Relaxed point defects in BaCu2GeTe4 (Ama2)

Each is one defect in a periodic cell, named by the atoms that it adds and removes. Nearby atoms may have rearranged, and its site needn't be the most stable one. Unless it was free, the lattice is the bulk crystal's, which may come from another functional.

Ba in place of one Te atom (Ba7Cu12Ge6Te23, charge +2), loosely relaxed in r2SCAN+rVV10:
48
Lattice="-11.7371 0 0 0 -11.9452 0 0 -5.9726 10.3655" pbc="T T T"
Ge -9.175 -9.128 0.039
Cu -2.267 -9.014 0.118
Cu -4.637 -8.384 0.558
Cu -7.352 -3.033 0.557
Cu -10.082 -2.902 0.564
Te -6.879 -9.029 1.501
Te -2.802 -6.894 1.536
Te -0.857 -2.87 1.498
Te -8.732 -0.883 1.508
Te -4.955 -2.795 1.59
Te -2.772 -10.964 1.67
Te -8.806 -4.898 1.716
Ba -5.79 -5.936 3.139
Ba -11.599 -11.908 3.286
Ge -2.934 -8.909 3.3
Ba -11.717 -5.884 3.378
Ge -8.721 -2.823 3.399
Cu -7.484 -8.965 3.975
Cu -1.586 -2.885 3.966
Cu -4.303 -2.793 4.056
Cu -10.072 -8.843 4.425
Te -4.985 -8.923 4.931
Te -0.842 -8.95 4.956
Te -8.704 -6.791 5.03
Te -10.806 -14.843 5.061
Te -2.837 -12.798 5.117
Te -2.906 -4.894 5.124
Te -6.707 -3.044 5.074
Te -8.78 -10.924 5.229
Ge -2.865 -14.861 6.823
Ba -5.837 -11.93 6.755
Ge -8.739 -8.747 6.857
Ba -11.631 -11.905 7.216
Cu -4.293 -8.811 7.369
Cu -10.021 -15.034 7.549
Cu -1.475 -8.811 7.46
Cu -7.396 -15.014 7.59
Te -2.939 -6.82 8.331
Te -8.676 -5.161 8.432
Te -0.809 -14.882 8.465
Te -4.934 -14.812 8.466
Te -10.779 -8.955 8.493
Te -6.688 -9.002 8.464
Te -2.922 -10.781 8.635
Te -8.73 -13.026 8.724
Ba -11.685 -5.96 9.705
Ba -5.764 -5.874 10.127
Ge -2.953 -8.74 10.254

Ba in place of one Cu atom (Ba7Cu11Ge6Te24, charge +1), loosely relaxed in r2SCAN+rVV10:
48
Lattice="-11.7371 0 0 0 -11.9452 0 0 -5.9726 10.3655" pbc="T T T"
Ge -2.937 -2.861 0.001
Cu -1.743 -8.964 0.489
Cu -4.336 -8.881 0.618
Cu -10.189 -3.064 0.602
Cu -7.4 -3.14 0.607
Te -11.136 -7.85 0.833
Te -4.99 -2.956 1.627
Te -0.872 -2.844 1.608
Te -8.849 -1.002 1.583
Te -6.791 -9.123 1.698
Te -2.927 -6.938 1.697
Te -2.832 -10.934 1.808
Te -8.841 -4.949 1.808
Ba -10.365 -10.192 2.989
Ba -5.893 -6.005 3.343
Ge -2.972 -8.933 3.499
Ge -8.777 -2.869 3.471
Ba -0.042 -5.867 3.562
Cu -1.575 -2.892 4.048
Cu -4.294 -2.865 4.066
Cu -7.317 -9.195 4.207
Te -2.866 -12.831 5.035
Te -8.848 -7.18 5.003
Te -10.849 -14.843 5.073
Te -0.953 -8.938 5.14
Te -2.995 -4.984 5.108
Te -6.722 -3.031 5.063
Te -4.96 -8.905 5.164
Te -8.559 -11.185 5.502
Ge -2.96 -14.924 6.765
Ba -5.607 -12.004 6.879
Ge -8.773 -8.939 6.899
Ba -0.054 -11.981 7.003
Cu -7.354 -15.026 7.513
Cu -10.071 -14.92 7.488
Cu -4.269 -8.96 7.618
Cu -1.575 -8.88 7.603
Te -0.943 -14.982 8.405
Te -8.622 -12.894 8.447
Te -4.948 -15 8.512
Te -10.83 -9.052 8.53
Te -6.736 -8.993 8.531
Te -3.006 -6.869 8.477
Te -8.821 -16.849 8.772
Te -2.867 -10.929 8.819
Ba -0.095 -6.072 9.928
Ge -8.766 -14.681 10.332
Ba -5.829 -5.989 10.262

Cu in place of one Te atom (Ba6Cu13Ge6Te23, charge +1), loosely relaxed in r2SCAN+rVV10:
48
Lattice="-11.7371 0 0 0 -11.9452 0 0 -5.9726 10.3655" pbc="T T T"
Ge -8.789 -8.864 0.013
Ge -2.922 -2.966 0.015
Cu -10.185 -3.172 0.492
Cu -7.435 -3.193 0.492
Cu -4.313 -8.803 0.67
Cu -1.537 -8.79 0.687
Te -2.935 -6.758 1.499
Te -5.011 -2.956 1.595
Te -0.843 -2.913 1.608
Te -8.794 -1.214 1.596
Te -2.924 -10.82 1.774
Te -10.818 -9.027 1.772
Te -6.779 -9.043 1.782
Te -8.795 -5.099 1.913
Cu -8.8 -7.621 2.775
Ba -5.712 -5.965 3.34
Ba -0.14 -5.953 3.341
Ge -2.933 -8.771 3.385
Ge -8.801 -2.976 3.564
Cu -4.301 -2.88 4.054
Cu -1.568 -2.881 4.079
Cu -10.155 -9.247 4.295
Cu -7.474 -9.238 4.305
Te -4.991 -8.846 5.117
Te -0.891 -8.841 5.12
Te -10.876 -3.171 5.14
Te -6.73 -3.177 5.137
Te -2.943 -12.874 5.166
Te -8.809 -11.304 5.158
Te -2.94 -4.878 5.284
Ge -8.795 -8.629 6.442
Ba -5.864 -11.917 6.822
Ba -0.006 -11.912 6.808
Ge -2.939 -14.85 7.002
Cu -10.16 -14.985 7.577
Cu -7.48 -14.984 7.558
Cu -1.516 -8.851 7.594
Cu -4.356 -8.846 7.589
Te -10.759 -8.886 8.359
Te -6.847 -8.901 8.37
Te -5.03 -14.87 8.596
Te -0.853 -14.829 8.598
Te -8.806 -12.917 8.562
Te -2.933 -6.909 8.622
Te -2.929 -10.897 8.662
Te -8.809 -16.938 8.763
Ba -5.839 -5.989 10.289
Ba -0.031 -5.968 10.278

Cu in place of one Te atom (Ba6Cu13Ge6Te23, charge -1), loosely relaxed in r2SCAN+rVV10:
48
Lattice="-11.7371 0 0 0 -11.9452 0 0 -5.9726 10.3655" pbc="T T T"
Ge -8.802 -8.854 0.005
Cu -10.177 -3.168 0.577
Cu -7.426 -3.149 0.56
Cu -4.28 -8.806 0.683
Cu -1.575 -8.803 0.736
Te -2.945 -6.717 1.482
Te -0.858 -2.891 1.629
Te -8.807 -1.163 1.627
Te -2.949 -10.888 1.731
Te -5.038 -2.932 1.66
Te -10.881 -9.076 1.79
Te -6.734 -9.058 1.788
Te -8.796 -5.111 1.912
Cu -8.815 -7.662 2.703
Ba -5.719 -5.972 3.335
Ba -0.149 -5.952 3.275
Ge -2.955 -8.791 3.388
Ge -8.824 -2.971 3.585
Cu -4.288 -2.877 4.129
Cu -1.563 -2.867 4.111
Cu -7.515 -9.196 4.292
Cu -10.106 -9.131 4.311
Te -2.937 -12.788 5.07
Te -5.081 -8.833 5.147
Te -0.825 -8.791 5.124
Te -8.826 -11.277 5.22
Te -2.941 -4.912 5.246
Te -10.889 -3.223 5.205
Te -6.733 -3.183 5.169
Ge -8.851 -8.711 6.502
Ba -5.836 -11.911 6.809
Ba -0.041 -11.92 6.809
Ge -2.94 -14.821 6.956
Cu -7.48 -14.954 7.608
Cu -4.351 -8.853 7.601
Cu -1.529 -8.838 7.591
Cu -10.158 -14.968 7.65
Te -10.807 -8.976 8.448
Te -6.831 -8.923 8.427
Te -8.806 -12.855 8.546
Te -5.039 -14.863 8.614
Te -0.851 -14.807 8.647
Te -2.944 -10.898 8.616
Te -2.943 -6.863 8.557
Te -8.796 -5.031 8.729
Ba -0.026 -5.987 10.234
Ba -5.841 -5.989 10.293
Ge -2.961 -8.91 10.356

Cu in place of one Te atom (Ba6Cu13Ge6Te23, charge -3), loosely relaxed in r2SCAN+rVV10:
48
Lattice="-11.7371 0 0 0 -11.9452 0 0 -5.9726 10.3655" pbc="T T T"
Cu -10.125 -3.023 0.627
Cu -7.459 -3.048 0.643
Cu -4.303 -8.889 0.666
Cu -1.564 -8.88 0.668
Te -8.782 -12.861 1.62
Te -2.943 -11.011 1.625
Te -10.859 -9.094 1.648
Te -2.935 -6.838 1.581
Te -5.007 -2.958 1.604
Te -0.862 -2.952 1.597
Te -6.769 -9.105 1.653
Te -8.809 -5.044 1.702
Ba -5.864 -6.015 3.321
Ba -0.001 -6.01 3.326
Ge -2.948 -8.969 3.351
Ge -8.827 -2.916 3.393
Cu -1.59 -2.916 4.05
Cu -10.077 -9.102 4.12
Cu -7.496 -9.107 4.123
Cu -4.266 -2.928 4.055
Te -2.939 -12.817 5.007
Te -0.796 -8.977 5.022
Te -5.067 -8.971 5.073
Te -2.944 -5.001 5.138
Te -10.898 -3.057 5.089
Te -6.73 -3.018 5.052
Cu -8.797 -10.869 5.157
Te -8.798 -7.026 5.168
Ba -11.73 -11.929 6.726
Ba -5.852 -11.927 6.771
Ge -8.788 -9.188 6.837
Ge -2.952 -14.885 6.856
Cu -7.482 -14.993 7.519
Cu -4.304 -8.874 7.511
Cu -1.551 -8.869 7.479
Cu -10.15 -14.992 7.556
Te -8.811 -12.815 8.37
Te -2.914 -6.856 8.435
Te -10.881 -9.017 8.54
Te -8.815 -5.098 8.527
Te -5.041 -14.849 8.564
Te -0.857 -14.821 8.565
Te -2.917 -10.942 8.557
Te -6.706 -9.012 8.565
Ge -8.814 -14.861 10.219
Ba -5.843 -5.984 10.167
Ba -0.002 -5.984 10.188
Ge -2.937 -8.913 10.274

Cu in place of one Ba atom (Ba5Cu13Ge6Te24, charge -1), relaxed in r2SCAN+rVV10:
48
Lattice="-11.7371 0 0 0 -11.9452 0 0 -5.9726 10.3655" pbc="T T T"
Cu -1.574 -9.107 0.541
Cu -4.254 -8.937 0.506
Cu -7.449 -3.005 0.539
Cu -10.148 -2.906 0.509
Cu -0.69 -11.494 1.326
Te -6.723 -9.132 1.531
Te -2.852 -6.964 1.505
Te -4.97 -2.862 1.517
Te -0.715 -2.172 1.459
Te -10.912 -9.4 1.578
Te -8.746 -0.999 1.62
Te -8.85 -4.953 1.7
Te -3.122 -10.981 1.877
Ba -5.815 -5.989 3.148
Ba -11.731 -6.036 3.293
Ge -2.961 -8.878 3.437
Ge -8.746 -2.907 3.417
Cu -1.462 -2.769 3.838
Cu -10.164 -9.106 3.99
Cu -7.38 -9.136 3.997
Cu -4.334 -2.777 3.968
Te -2.878 -4.808 4.924
Te -0.886 -8.972 5.04
Te -8.774 -7.065 4.981
Te -10.825 -3.094 5.014
Te -2.891 -12.838 5.089
Te -4.991 -8.806 5.093
Te -6.711 -3.154 5.061
Te -8.798 -11.064 5.151
Ba -5.822 -12.001 6.729
Ge -2.844 -14.914 6.816
Ge -8.826 -8.984 6.83
Ba -0.002 -12.049 6.879
Cu -7.439 -15.184 7.538
Cu -10.142 -15.084 7.471
Cu -1.559 -8.845 7.488
Cu -4.303 -8.772 7.567
Te -4.935 -14.905 8.415
Te -0.847 -15.135 8.462
Te -6.759 -9.152 8.468
Te -10.856 -9.05 8.456
Te -2.856 -6.818 8.482
Te -8.786 -13.104 8.628
Te -8.897 -5.178 8.583
Te -2.87 -10.842 8.743
Ba -5.835 -6.022 10.003
Ge -8.83 -15.14 10.299
Ge -2.847 -8.711 10.306

Cu in place of one Ge atom (Ba6Cu13Ge5Te24, charge -3), loosely relaxed in r2SCAN+rVV10:
48
Lattice="-11.7371 0 0 0 -11.9452 0 0 -5.9726 10.3655" pbc="T T T"
Cu -10.178 -3.082 0.395
Cu -7.426 -3.082 0.409
Cu -4.353 -8.895 0.673
Cu -1.516 -8.878 0.677
Te -8.792 -1.049 1.529
Te -8.798 -4.968 1.583
Te -4.997 -3.007 1.585
Te -0.853 -2.951 1.592
Te -2.921 -10.955 1.693
Te -10.832 -9.121 1.718
Te -6.785 -9.136 1.73
Te -2.957 -6.897 1.683
Ba -11.684 -5.999 3.303
Ba -5.963 -6.016 3.337
Ge -2.969 -8.964 3.417
Ge -8.811 -2.951 3.367
Cu -4.281 -2.917 4.031
Cu -1.581 -2.89 4.048
Cu -10.15 -9.133 4.309
Cu -7.527 -9.1 4.29
Te -8.806 -11.282 5.025
Te -10.877 -3.061 5.043
Te -6.745 -3.061 5.034
Te -2.961 -12.859 5.147
Te -4.996 -8.883 5.1
Te -0.927 -8.863 5.083
Te -8.85 -6.92 5.073
Te -2.934 -4.939 5.197
Cu -8.737 -9.116 6.57
Ba -11.675 -11.843 6.774
Ba -5.951 -11.827 6.821
Ge -2.928 -14.886 6.907
Cu -10.168 -15.015 7.501
Cu -7.439 -15 7.496
Cu -4.302 -8.887 7.595
Cu -1.491 -8.87 7.593
Te -10.734 -8.851 8.286
Te -6.787 -8.849 8.322
Te -8.814 -12.963 8.541
Te -2.91 -6.857 8.542
Te -5.001 -14.845 8.556
Te -0.86 -14.819 8.555
Te -2.896 -10.938 8.629
Te -8.788 -5.039 8.59
Ba -11.723 -6.015 10.149
Ba -5.852 -6.026 10.148
Ge -2.922 -8.93 10.319
Ge -8.804 -14.939 10.362

Cu in place of one Ge atom (Ba6Cu13Ge5Te24, charge -1, atomic moments summing to 1.5 μB), relaxed in r2SCAN+rVV10:
48
Lattice="-11.7371 0 0 0 -11.9452 0 0 -5.9726 10.3655" pbc="T T T"
Ge -8.807 -8.963 0.013
Cu -10.182 -3.099 0.412
Cu -7.365 -3.112 0.422
Cu -4.331 -8.895 0.662
Cu -1.503 -8.877 0.679
Te -8.78 -1.09 1.543
Te -8.784 -4.949 1.613
Te -4.982 -2.965 1.591
Te -0.844 -2.937 1.577
Te -2.922 -10.935 1.715
Te -10.829 -9.125 1.708
Te -6.771 -9.122 1.701
Te -2.95 -6.896 1.673
Ba -11.686 -6.009 3.287
Ba -5.933 -6.018 3.335
Ge -2.959 -8.948 3.415
Ge -8.804 -2.962 3.406
Cu -4.295 -2.914 4.04
Cu -1.574 -2.895 4.034
Cu -7.495 -9.097 4.243
Cu -10.174 -9.111 4.256
Te -8.818 -11.217 4.97
Te -10.87 -3.071 5.047
Te -4.994 -8.878 5.085
Te -0.923 -8.86 5.073
Te -8.842 -6.962 5.053
Te -6.752 -3.068 5.051
Te -2.953 -12.886 5.161
Te -2.928 -4.924 5.195
Cu -8.786 -9.104 6.581
Ba -11.67 -11.886 6.742
Ba -5.954 -11.883 6.779
Ge -2.933 -14.901 6.929
Cu -10.174 -15.013 7.505
Cu -7.439 -15.001 7.507
Cu -4.35 -8.876 7.58
Cu -1.487 -8.865 7.581
Te -10.727 -8.887 8.316
Te -6.848 -8.89 8.327
Te -2.928 -6.89 8.541
Te -5.006 -14.821 8.552
Te -0.865 -14.807 8.553
Te -8.818 -12.982 8.578
Te -2.919 -10.879 8.623
Te -8.799 -5.026 8.62
Ba -5.838 -6 10.181
Ba -0.006 -5.992 10.166
Ge -2.92 -8.913 10.343

Cu in place of one Ge atom (Ba6Cu13Ge5Te24, charge -2, atomic moments summing to 0.7 μB), relaxed in r2SCAN+rVV10:
48
Lattice="-11.7371 0 0 0 -11.9452 0 0 -5.9726 10.3655" pbc="T T T"
Ge -8.802 -8.973 0.001
Cu -10.177 -3.083 0.399
Cu -7.409 -3.093 0.414
Cu -4.36 -8.9 0.673
Cu -1.512 -8.88 0.672
Te -8.809 -1.065 1.534
Te -8.789 -4.954 1.607
Te -4.993 -2.984 1.582
Te -0.848 -2.929 1.582
Te -2.923 -10.949 1.698
Te -10.831 -9.111 1.705
Te -6.786 -9.136 1.729
Te -2.958 -6.902 1.683
Ba -11.676 -6.017 3.295
Ba -5.962 -6.03 3.342
Ge -2.972 -8.964 3.41
Ge -8.802 -2.948 3.388
Cu -4.285 -2.917 4.029
Cu -1.576 -2.891 4.04
Cu -10.165 -9.135 4.277
Cu -7.52 -9.073 4.282
Te -8.782 -11.243 4.992
Te -6.744 -3.073 5.044
Te -10.865 -3.046 5.048
Te -4.995 -8.88 5.088
Te -0.93 -8.868 5.065
Te -8.883 -6.944 5.083
Te -2.956 -12.875 5.157
Te -2.93 -4.929 5.197
Cu -8.784 -9.127 6.592
Ba -11.648 -11.864 6.739
Ba -5.954 -11.855 6.807
Ge -2.93 -14.896 6.916
Cu -10.168 -15.018 7.507
Cu -7.435 -15.005 7.501
Cu -4.313 -8.893 7.586
Cu -1.483 -8.852 7.577
Te -10.737 -8.853 8.303
Te -6.806 -8.877 8.32
Te -0.861 -14.805 8.549
Te -2.933 -6.874 8.549
Te -5.001 -14.825 8.554
Te -8.81 -12.978 8.563
Te -2.859 -10.899 8.616
Te -8.79 -5.04 8.597
Ba -11.723 -5.999 10.159
Ba -5.86 -6.02 10.179
Ge -2.92 -8.925 10.334

Ge in place of one Te atom (Ba6Cu12Ge7Te23, charge -2), relaxed in r2SCAN+rVV10:
48
Lattice="-11.7371 0 0 0 -11.9452 0 0 -5.9726 10.3655" pbc="T T T"
Cu -10.151 -3.044 0.588
Cu -7.458 -3.045 0.591
Cu -4.403 -8.864 0.679
Cu -1.473 -8.861 0.682
Te -2.941 -6.879 1.591
Te -0.894 -2.955 1.602
Te -5.015 -2.95 1.629
Te -2.944 -10.926 1.674
Te -10.804 -9.157 1.69
Te -6.806 -9.181 1.685
Te -8.814 -5.058 1.663
Te -8.813 -1.036 1.715
Ba -5.862 -6.069 3.247
Ba -0.012 -6.075 3.258
Ge -2.959 -8.926 3.375
Ge -8.82 -3.027 3.421
Cu -4.277 -2.999 4.069
Cu -1.574 -2.988 4.053
Cu -10.166 -9.353 4.227
Cu -7.432 -9.297 4.184
Te -2.925 -12.89 4.976
Te -0.901 -8.908 5.028
Te -8.815 -7.201 5.05
Te -6.738 -3.187 5.034
Te -4.988 -8.877 5.078
Te -10.885 -3.182 5.054
Te -2.939 -4.997 5.233
Ge -8.764 -11.038 5.352
Ba -5.716 -11.902 6.634
Ba -0.104 -11.895 6.605
Ge -2.917 -14.863 6.876
Ge -8.817 -9.119 6.899
Cu -10.128 -14.892 7.503
Cu -7.438 -14.909 7.493
Cu -4.291 -8.818 7.516
Cu -1.577 -8.809 7.467
Te -8.785 -12.641 7.823
Te -5.002 -14.815 8.537
Te -0.841 -14.784 8.543
Te -6.724 -8.97 8.53
Te -10.884 -8.944 8.52
Te -2.903 -10.879 8.628
Te -2.928 -6.85 8.583
Te -8.798 -16.813 8.682
Ba -5.891 -5.962 10.19
Ba -11.718 -5.947 10.21
Ge -8.806 -14.525 10.29
Ge -2.962 -8.905 10.349

Ge in place of one Te atom (Ba6Cu12Ge7Te23, charge -1, atomic moments summing to 0.6 μB), loosely relaxed in r2SCAN+rVV10:
48
Lattice="-11.7371 0 0 0 -11.9452 0 0 -5.9726 10.3655" pbc="T T T"
Cu -10.162 -3.068 0.587
Cu -7.438 -3.081 0.591
Cu -4.396 -8.87 0.677
Cu -1.472 -8.876 0.679
Te -2.933 -6.903 1.623
Te -0.882 -2.954 1.599
Te -4.991 -2.945 1.608
Te -2.934 -10.941 1.674
Te -6.799 -9.164 1.67
Te -10.804 -9.143 1.67
Te -8.806 -5.069 1.656
Te -8.798 -1.058 1.698
Ba -5.863 -6.057 3.232
Ba -0.013 -6.053 3.264
Ge -2.941 -8.956 3.371
Ge -8.805 -3.036 3.417
Cu -1.573 -2.987 4.047
Cu -4.298 -2.989 4.057
Cu -10.162 -9.31 4.174
Cu -7.446 -9.278 4.159
Te -2.929 -12.901 4.967
Te -10.877 -3.157 5.034
Te -6.738 -3.199 5.038
Te -4.981 -8.898 5.07
Te -0.897 -8.899 5.059
Te -8.807 -7.177 5.055
Te -2.934 -4.975 5.236
Ge -8.794 -11.007 5.367
Ba -5.702 -11.92 6.677
Ba -0.149 -11.911 6.679
Ge -2.929 -14.859 6.879
Ge -8.797 -9.08 6.91
Cu -10.153 -14.888 7.491
Cu -7.443 -14.898 7.49
Cu -4.291 -8.837 7.521
Cu -1.576 -8.84 7.515
Te -8.799 -12.633 7.82
Te -5.001 -14.821 8.54
Te -0.863 -14.805 8.542
Te -10.887 -8.959 8.515
Te -6.716 -8.988 8.524
Te -2.931 -6.851 8.555
Te -8.808 -16.779 8.691
Te -2.928 -10.897 8.663
Ba -11.726 -5.955 10.207
Ba -5.893 -5.965 10.179
Ge -8.799 -14.488 10.29
Ge -2.94 -8.885 10.342

Ge in place of one Cu atom (Ba6Cu11Ge7Te24, charge +1), relaxed in r2SCAN+rVV10:
48
Lattice="-11.7371 0 0 0 -11.9452 0 0 -5.9726 10.3655" pbc="T T T"
Cu -1.854 -8.925 0.487
Cu -4.428 -8.863 0.647
Cu -10.174 -3.021 0.621
Cu -7.435 -3.047 0.613
Te -11.032 -8.76 1.283
Te -2.992 -6.847 1.547
Te -4.98 -2.95 1.592
Te -0.882 -2.847 1.616
Te -2.977 -10.97 1.743
Te -6.798 -9.147 1.694
Te -8.816 -4.989 1.741
Te -8.807 -0.989 1.663
Ge -3.062 -8.896 3.318
Ba -5.863 -6.005 3.309
Ba -0.086 -5.89 3.277
Ge -8.804 -2.932 3.439
Ge -10.025 -9.191 3.811
Cu -4.298 -2.894 4.058
Cu -1.576 -2.884 4.078
Cu -7.427 -9.112 4.175
Te -0.922 -8.903 4.917
Te -2.927 -12.821 5.013
Te -5.01 -8.922 5.11
Te -10.86 -3.075 5.077
Te -6.739 -3.095 5.05
Te -8.841 -7.004 5.17
Te -2.954 -4.956 5.171
Te -8.68 -11.191 5.408
Ge -2.925 -14.871 6.819
Ba -0.046 -11.979 6.778
Ba -5.688 -12.037 6.883
Ge -8.766 -8.982 6.971
Cu -1.479 -8.817 7.433
Cu -10.113 -14.976 7.508
Cu -7.407 -15.037 7.513
Cu -4.229 -8.878 7.541
Te -4.975 -14.976 8.511
Te -0.88 -14.872 8.493
Te -8.722 -12.941 8.53
Te -10.853 -9.084 8.537
Te -6.692 -9.102 8.54
Te -2.89 -6.876 8.493
Te -8.801 -5.046 8.613
Te -2.852 -10.879 8.667
Ba -5.834 -6.033 10.189
Ba -0.02 -5.963 10.204
Ge -8.737 -14.896 10.262
Ge -2.923 -8.866 10.333
